Relaxed point defects in CdZnTe2 (P-4m2)

Each is one defect in a periodic cell, named by the atoms that it adds and removes. Nearby atoms may have rearranged, and its site needn't be the most stable one. Unless it was free, the lattice is the bulk crystal's, which may come from another functional.

One interstitial Cl atom (Cd16ClTe32Zn16, net moment 1 μB), relaxed in r2SCAN+rVV10 with the lattice free:
65
Lattice="0 -0.0606 12.7205 8.8342 -8.9724 -6.3178 0.0001 17.9447 12.6355" pbc="T T T"
Zn 6.673 -6.697 -3.173
Te 6.705 -4.509 -1.683
Cd 4.457 -4.533 -0.016
Cd 8.822 -0.013 0.026
Te 4.437 -2.265 1.643
Te 8.83 -2.261 1.722
Te 8.822 2.238 1.712
Te 0.028 2.313 1.65
Te 4.394 2.313 1.65
Zn 2.211 2.833 3.028
Zn 6.583 2.276 3.145
Zn 6.633 -6.754 3.209
Zn 6.609 -2.264 3.178
Te 6.599 -4.495 4.632
Te 6.539 0.008 4.57
Te 6.551 4.463 4.634
Te 2.211 4.975 4.551
Cl 2.211 1.711 5.01
Te 2.211 -1.191 5.195
Cd 8.824 -4.482 6.345
Cd 8.766 0.002 6.275
Cd 0.096 4.447 6.339
Cd 4.325 4.447 6.339
Cd 8.799 4.439 6.301
Cd 4.434 8.96 6.344
Cd 4.504 -0.139 6.492
Te 8.81 -2.209 8.016
Te 8.813 2.21 8.019
Te 4.426 6.712 8.039
Te 8.819 6.707 7.961
Te 4.434 11.21 8.03
Te 0.008 2.202 8.052
Te 4.414 2.202 8.052
Te 4.491 -2.386 8.21
Zn 2.211 2.203 9.53
Zn 6.623 2.219 9.527
Zn 2.211 6.725 9.502
Zn 6.647 6.709 9.496
Zn 2.211 11.195 9.487
Zn 6.701 -2.313 9.634
Te 2.211 4.472 10.941
Te 2.211 8.963 10.942
Te 6.717 8.981 10.888
Te 2.211 13.424 10.94
Te 2.211 -0.053 10.958
Te 6.628 -0.022 11.002
Te 6.657 4.477 10.95
Cd 4.49 8.975 12.592
Cd 0.033 -0.034 12.714
Cd 4.389 -0.035 12.714
Cd 4.432 4.49 12.663
Cd 8.752 8.833 12.81
Te 4.446 6.763 14.334
Te 4.443 11.183 14.337
Te 8.765 6.587 14.528
Zn 2.211 15.4 15.63
Zn 2.211 7 15.723
Zn 2.211 11.122 15.763
Zn 6.555 6.659 15.952
Te 2.211 9.042 17.339
Te 6.628 8.951 17.32
Te 2.211 13.267 17.265
Cd 0.01 13.395 19.038
Cd 4.412 13.395 19.038
Zn 2.211 15.602 22.213
